Relaxed surfaces of PbAu3Cu4O12 (Im-3)

Miller indices refer to the conventional cell with roughly a = 7.5 Å. A slab's termination, or an adsorbate's site, needn't be the most stable one. Unless it was free, the lattice is the bulk crystal's, which may come from another functional.

A (110) slab (12 Au, 16 Cu, 48 O and 4 Pb atoms), relaxed in r2SCAN with the first 40 atoms held:
80
Lattice="7.4895 0 0 0 10.5917 0 0 0 24.3519" pbc="T T F"
O 2.272 4.057 5.969
O 5.218 4.057 5.969
O 1.473 9.352 5.969
O 6.016 9.353 5.969
O 0 2.755 6.318
O 3.744 8.05 6.318
Au 3.745 5.095 6.767
Au 0 10.391 6.767
Cu 1.859 2.519 6.88
Cu 5.63 2.519 6.881
Cu 1.885 7.815 6.88
Cu 5.604 7.815 6.881
Pb 0 4.936 6.956
Pb 3.745 10.232 6.956
O 3.745 2.412 7.5
O 0 7.708 7.5
O 1.51 0.839 7.609
O 5.98 0.84 7.609
O 2.235 6.135 7.609
O 5.254 6.136 7.609
O 1.319 3.745 8.561
O 6.17 3.745 8.561
O 2.425 9.041 8.561
O 5.064 9.041 8.561
O 3.745 0.66 9.422
O 0 5.956 9.422
Cu 1.872 0 9.542
Cu 5.617 0 9.542
Au 0 2.648 9.542
Au 3.745 2.648 9.542
Cu 1.872 5.296 9.542
Cu 5.617 5.296 9.542
Au 0 7.944 9.542
Au 3.745 7.944 9.542
O 3.745 4.636 9.662
O 0 9.932 9.662
O 1.321 1.594 10.596
O 6.169 1.594 10.596
O 2.424 6.89 10.596
O 5.066 6.89 10.596
O 1.502 4.349 11.297
O 5.988 4.349 11.297
O 2.243 9.645 11.297
O 5.246 9.645 11.297
O 3.745 2.822 11.545
O 0 8.117 11.545
Pb 0 0.032 12.212
Au 3.745 0.02 12.168
Cu 1.864 2.659 12.202
Cu 5.625 2.659 12.202
Au 0 5.316 12.168
Pb 3.745 5.328 12.212
Cu 1.88 7.955 12.202
Cu 5.609 7.955 12.202
O 0 2.441 12.839
O 3.745 7.737 12.839
O 2.251 0.971 13.047
O 5.238 0.971 13.047
O 1.493 6.266 13.047
O 5.996 6.266 13.047
O 2.375 3.68 13.939
O 5.115 3.68 13.939
O 1.37 8.975 13.939
O 6.12 8.975 13.939
O 0 0.493 14.806
O 3.745 5.789 14.806
Au 0 2.462 14.941
Au 3.745 2.569 14.894
Cu 1.792 5.226 14.868
Cu 5.697 5.226 14.868
Au 3.745 7.758 14.941
Au 0 7.865 14.894
Cu 1.953 10.522 14.868
Cu 5.537 10.522 14.868
O 0 4.436 15.191
O 3.745 9.732 15.191
O 2.308 1.514 15.745
O 5.181 1.514 15.745
O 1.436 6.81 15.745
O 6.053 6.81 15.745

A (110) slab (12 Au, 16 Cu, 48 O and 4 Pb atoms, net moment 1 μB), relaxed in r2SCAN with the first 40 atoms held:
80
Lattice="7.4895 0 0 0 10.5917 0 0 0 24.3519" pbc="T T F"
O 2.311 1.51 6.107
O 5.179 1.51 6.107
O 1.434 6.805 6.107
O 6.055 6.806 6.107
O 0 4.442 6.663
O 3.745 9.737 6.663
Au 0 2.474 6.924
Au 3.745 7.77 6.924
Au 3.745 2.564 6.963
Cu 1.799 5.228 6.992
Cu 5.69 5.228 6.992
Au 0 7.86 6.963
Cu 1.946 10.524 6.992
Cu 5.544 10.524 6.992
O 0 0.504 7.064
O 3.745 5.8 7.064
O 2.38 3.676 7.924
O 5.109 3.676 7.924
O 1.365 8.971 7.924
O 6.125 8.971 7.924
O 2.248 0.956 8.793
O 5.241 0.956 8.793
O 1.496 6.252 8.793
O 5.993 6.252 8.793
O 0 2.528 9.002
O 3.745 7.824 9.002
Pb 0 0 9.662
Au 3.745 0 9.662
Cu 1.872 2.648 9.662
Cu 5.617 2.648 9.662
Au 0 5.296 9.662
Pb 3.745 5.296 9.662
Cu 1.872 7.944 9.662
Cu 5.617 7.944 9.662
O 3.745 2.768 10.322
O 0 8.064 10.322
O 1.491 4.362 10.596
O 5.999 4.362 10.596
O 2.254 9.658 10.596
O 5.235 9.658 10.596
O 1.317 1.576 11.272
O 6.173 1.575 11.273
O 2.428 6.872 11.272
O 5.061 6.871 11.273
O 3.744 4.646 12.237
O 0 9.942 12.237
Cu 1.866 0.025 12.309
Cu 5.625 0.026 12.311
Au 3.745 2.641 12.35
Au 0 2.675 12.261
Cu 1.879 5.321 12.309
Cu 5.609 5.321 12.311
Au 0 7.937 12.35
Au 3.745 7.971 12.261
O 3.746 0.664 12.425
O 7.489 5.96 12.425
O 1.317 3.764 13.262
O 6.172 3.764 13.262
O 2.428 9.06 13.262
O 5.062 9.06 13.262
O 5.981 0.862 14.244
O 5.253 6.158 14.244
O 1.518 0.854 14.255
O 2.227 6.149 14.255
O 3.743 2.393 14.386
O 0.001 7.688 14.386
Pb 0 4.951 14.856
Pb 3.745 10.247 14.856
Cu 1.859 2.536 14.976
Cu 5.637 2.538 14.976
Cu 1.885 7.832 14.976
Cu 5.597 7.833 14.976
Au 3.746 5.114 15.086
Au 7.488 10.409 15.086
O 0.009 2.785 15.522
O 3.736 8.081 15.522
O 2.269 4.078 15.879
O 5.234 4.086 15.873
O 1.476 9.374 15.879
O 6.001 9.382 15.873

A (110) slab with H2O added as an adsorbate (12 Au, 16 Cu, 2 H, 49 O and 4 Pb atoms, net moment 0.8 μB), relaxed in r2SCAN with the first 40 atoms held:
83
Lattice="7.4895 0 0 0 10.5917 0 0 0 24.3519" pbc="T T F"
O 2.272 4.057 5.969
O 5.218 4.057 5.969
O 1.473 9.352 5.969
O 6.016 9.353 5.969
O 0 2.755 6.318
O 3.744 8.05 6.318
Au 3.745 5.095 6.767
Au 0 10.391 6.767
Cu 1.859 2.519 6.88
Cu 5.63 2.519 6.881
Cu 1.885 7.815 6.88
Cu 5.604 7.815 6.881
Pb 0 4.936 6.956
Pb 3.745 10.232 6.956
O 3.745 2.412 7.5
O 0 7.708 7.5
O 1.51 0.839 7.609
O 5.98 0.84 7.609
O 2.235 6.135 7.609
O 5.254 6.136 7.609
O 1.319 3.745 8.561
O 6.17 3.745 8.561
O 2.425 9.041 8.561
O 5.064 9.041 8.561
O 3.745 0.66 9.422
O 0 5.956 9.422
Cu 1.872 0 9.542
Cu 5.617 0 9.542
Au 0 2.648 9.542
Au 3.745 2.648 9.542
Cu 1.872 5.296 9.542
Cu 5.617 5.296 9.542
Au 0 7.944 9.542
Au 3.745 7.944 9.542
O 3.745 4.636 9.662
O 0 9.932 9.662
O 1.321 1.594 10.596
O 6.169 1.594 10.596
O 2.424 6.89 10.596
O 5.066 6.89 10.596
O 1.516 4.346 11.306
O 5.987 4.342 11.292
O 5.247 9.65 11.296
O 2.237 9.656 11.299
O 3.751 2.819 11.543
O 0.003 8.121 11.542
Pb 0.034 0.043 12.233
Au 3.744 0.021 12.171
Cu 1.875 2.66 12.219
Cu 5.61 2.655 12.2
Au 0.002 5.313 12.158
Pb 3.759 5.359 12.168
Cu 1.879 7.955 12.197
Cu 5.611 7.96 12.198
O 3.746 7.725 12.831
O 7.446 2.455 12.87
O 1.495 6.266 13.04
O 5.991 6.264 13.018
O 2.269 0.985 13.061
O 5.241 0.957 13.065
O 5.04 3.697 13.899
O 1.327 8.985 13.913
O 6.087 8.954 13.901
O 2.335 3.632 14.003
O 0.112 0.51 14.767
O 3.749 5.753 14.806
Cu 5.457 10.511 14.819
Au 0.008 2.505 14.867
Au 3.759 2.574 14.92
Cu 1.78 5.24 14.856
Cu 5.648 5.223 14.859
Au 3.672 7.709 14.949
Au 7.46 7.863 14.874
Cu 1.917 10.449 14.928
O 7.423 4.504 15.075
O 3.627 9.658 15.205
O 5.17 1.488 15.727
O 1.444 6.844 15.737
O 6.034 6.8 15.737
O 2.54 1.328 15.963
H 1.787 1.819 16.414
O 0.35 2.441 16.819
H 0.291 3.361 17.11

A (110) slab with H2O added as an adsorbate (12 Au, 16 Cu, 2 H, 49 O and 4 Pb atoms, net moment 1.5 μB), relaxed in r2SCAN with the first 40 atoms held:
83
Lattice="7.4895 0 0 0 10.5917 0 0 0 24.3519" pbc="T T F"
O 2.311 1.51 6.107
O 5.179 1.51 6.107
O 1.434 6.805 6.107
O 6.055 6.806 6.107
O 0 4.442 6.663
O 3.745 9.737 6.663
Au 0 2.474 6.924
Au 3.745 7.77 6.924
Au 3.745 2.564 6.963
Cu 1.799 5.228 6.992
Cu 5.69 5.228 6.992
Au 0 7.86 6.963
Cu 1.946 10.524 6.992
Cu 5.544 10.524 6.992
O 0 0.504 7.064
O 3.745 5.8 7.064
O 2.38 3.676 7.924
O 5.109 3.676 7.924
O 1.365 8.971 7.924
O 6.125 8.971 7.924
O 2.248 0.956 8.793
O 5.241 0.956 8.793
O 1.496 6.252 8.793
O 5.993 6.252 8.793
O 0 2.528 9.002
O 3.745 7.824 9.002
Pb 0 0 9.662
Au 3.745 0 9.662
Cu 1.872 2.648 9.662
Cu 5.617 2.648 9.662
Au 0 5.296 9.662
Pb 3.745 5.296 9.662
Cu 1.872 7.944 9.662
Cu 5.617 7.944 9.662
O 3.745 2.768 10.322
O 0 8.064 10.322
O 1.491 4.362 10.596
O 5.999 4.362 10.596
O 2.254 9.658 10.596
O 5.235 9.658 10.596
O 1.318 1.575 11.278
O 6.177 1.586 11.26
O 2.411 6.876 11.29
O 5.038 6.871 11.27
O 3.746 4.64 12.234
O 0.004 9.939 12.239
Cu 1.849 0.02 12.33
Cu 5.647 0.03 12.266
Au 0.003 2.677 12.263
Cu 1.876 5.315 12.313
Cu 5.603 5.322 12.314
Au 3.73 7.974 12.271
Au 3.742 2.637 12.355
O 7.476 5.956 12.432
Au 7.468 7.932 12.356
O 3.742 0.652 12.452
O 5.075 9.072 13.224
O 1.324 3.749 13.265
O 6.176 3.769 13.268
O 2.434 9.075 13.317
O 5.967 0.877 14.206
O 2.216 6.125 14.243
O 1.552 0.781 14.329
O 5.226 6.169 14.256
O 3.746 2.336 14.389
O 7.419 7.702 14.385
Pb 3.9 10.339 14.721
Pb 0.027 4.94 14.853
Cu 1.874 2.488 15.023
Cu 5.629 2.555 14.986
Cu 1.905 7.836 14.977
Cu 5.563 7.844 14.981
Au 3.736 5.107 15.088
Au 7.417 10.426 15.124
O 0.013 2.775 15.524
O 3.755 8.191 15.508
O 5.876 9.448 15.847
O 2.263 4.064 15.878
O 5.236 4.104 15.881
O 1.239 9.257 16.108
H 1.93 9.852 16.492
O 3.235 0.442 16.613
H 3.897 0.136 17.25

A (110) slab with H2O added as an adsorbate (12 Au, 16 Cu, 2 H, 49 O and 4 Pb atoms, net moment 0.7 μB), relaxed in r2SCAN with the first 40 atoms held:
83
Lattice="7.4895 0 0 0 10.5917 0 0 0 24.3519" pbc="T T F"
O 2.272 4.057 5.969
O 5.218 4.057 5.969
O 1.473 9.352 5.969
O 6.016 9.353 5.969
O 0 2.755 6.318
O 3.744 8.05 6.318
Au 3.745 5.095 6.767
Au 0 10.391 6.767
Cu 1.859 2.519 6.88
Cu 5.63 2.519 6.881
Cu 1.885 7.815 6.88
Cu 5.604 7.815 6.881
Pb 0 4.936 6.956
Pb 3.745 10.232 6.956
O 3.745 2.412 7.5
O 0 7.708 7.5
O 1.51 0.839 7.609
O 5.98 0.84 7.609
O 2.235 6.135 7.609
O 5.254 6.136 7.609
O 1.319 3.745 8.561
O 6.17 3.745 8.561
O 2.425 9.041 8.561
O 5.064 9.041 8.561
O 3.745 0.66 9.422
O 0 5.956 9.422
Cu 1.872 0 9.542
Cu 5.617 0 9.542
Au 0 2.648 9.542
Au 3.745 2.648 9.542
Cu 1.872 5.296 9.542
Cu 5.617 5.296 9.542
Au 0 7.944 9.542
Au 3.745 7.944 9.542
O 3.745 4.636 9.662
O 0 9.932 9.662
O 1.321 1.594 10.596
O 6.169 1.594 10.596
O 2.424 6.89 10.596
O 5.066 6.89 10.596
O 5.98 4.349 11.291
O 1.501 4.361 11.281
O 2.253 9.665 11.272
O 5.263 9.654 11.302
O 3.747 2.818 11.546
O 0.003 8.121 11.536
Pb 0.008 0.029 12.228
Au 3.75 0.016 12.177
Cu 1.863 2.664 12.178
Cu 5.616 2.658 12.225
Pb 3.737 5.324 12.222
Au 7.487 5.317 12.159
Cu 1.887 7.962 12.169
Cu 5.62 7.957 12.204
O 7.475 2.463 12.827
O 3.77 7.748 12.824
O 2.259 0.992 13.02
O 1.482 6.288 13.022
O 5.242 0.918 13.132
O 5.986 6.25 13.058
O 2.363 3.707 13.914
O 5.101 3.716 13.899
O 1.338 9.026 13.854
O 6.127 8.975 13.86
O 0.093 0.543 14.742
Cu 5.733 5.298 14.839
O 3.646 5.801 14.786
Au 0.014 7.903 14.841
Au 0.088 2.496 14.915
Au 3.735 2.619 14.882
Cu 1.801 5.232 14.89
Au 3.546 7.759 14.909
Cu 1.898 10.545 14.864
Cu 5.49 10.556 14.859
O 0.076 4.459 15.212
O 3.55 9.732 15.167
O 2.295 1.561 15.758
O 5.165 1.601 15.753
O 1.464 6.879 15.756
O 6.072 6.888 15.751
H 5.7 8.7 16.665
O 5.845 9.664 16.716
H 5.121 10.032 17.24

A (110) slab with NH3 added as an adsorbate (12 Au, 16 Cu, 3 H, 1 N, 48 O and 4 Pb atoms, net moment 0.7 μB), relaxed in r2SCAN with the first 40 atoms held:
84
Lattice="7.4895 0 0 0 10.5917 0 0 0 24.3519" pbc="T T F"
O 2.272 4.057 5.969
O 5.218 4.057 5.969
O 1.473 9.352 5.969
O 6.016 9.353 5.969
O 0 2.755 6.318
O 3.744 8.05 6.318
Au 3.745 5.095 6.767
Au 0 10.391 6.767
Cu 1.859 2.519 6.88
Cu 5.63 2.519 6.881
Cu 1.885 7.815 6.88
Cu 5.604 7.815 6.881
Pb 0 4.936 6.956
Pb 3.745 10.232 6.956
O 3.745 2.412 7.5
O 0 7.708 7.5
O 1.51 0.839 7.609
O 5.98 0.84 7.609
O 2.235 6.135 7.609
O 5.254 6.136 7.609
O 1.319 3.745 8.561
O 6.17 3.745 8.561
O 2.425 9.041 8.561
O 5.064 9.041 8.561
O 3.745 0.66 9.422
O 0 5.956 9.422
Cu 1.872 0 9.542
Cu 5.617 0 9.542
Au 0 2.648 9.542
Au 3.745 2.648 9.542
Cu 1.872 5.296 9.542
Cu 5.617 5.296 9.542
Au 0 7.944 9.542
Au 3.745 7.944 9.542
O 3.745 4.636 9.662
O 0 9.932 9.662
O 1.321 1.594 10.596
O 6.169 1.594 10.596
O 2.424 6.89 10.596
O 5.066 6.89 10.596
O 1.506 4.347 11.292
O 5.991 4.358 11.288
O 2.235 9.638 11.295
O 5.25 9.648 11.293
O 3.747 2.824 11.541
O 7.489 8.111 11.541
Au 3.74 0.021 12.155
Pb 7.485 0.041 12.189
Cu 1.864 2.66 12.205
Cu 5.628 2.659 12.187
Au 0.005 5.315 12.163
Pb 3.758 5.321 12.224
Cu 1.868 7.957 12.218
Cu 5.618 7.954 12.201
O 7.487 2.432 12.833
O 3.746 7.763 12.883
O 2.237 0.961 13.037
O 5.227 0.982 13.025
O 6.014 6.277 13.039
O 1.504 6.251 13.062
O 2.363 3.677 13.885
O 5.094 3.683 13.922
O 1.328 8.979 13.912
O 6.12 8.953 13.955
O 7.422 0.469 14.814
Cu 1.713 5.217 14.825
O 3.84 5.804 14.779
Cu 1.919 10.552 14.824
Au 3.721 2.575 14.873
Cu 5.69 5.193 14.894
Au 3.779 7.8 14.869
Au 7.487 7.841 14.909
Cu 5.537 10.516 14.862
Au 7.394 2.428 14.952
O 3.754 9.805 15.082
O 7.391 4.386 15.226
O 2.265 1.54 15.728
O 5.163 1.522 15.754
O 6.156 6.712 15.826
O 1.387 6.762 15.771
N 3.82 7.749 16.915
H 4.689 7.262 17.14
H 2.985 7.247 17.211
H 3.821 8.703 17.265
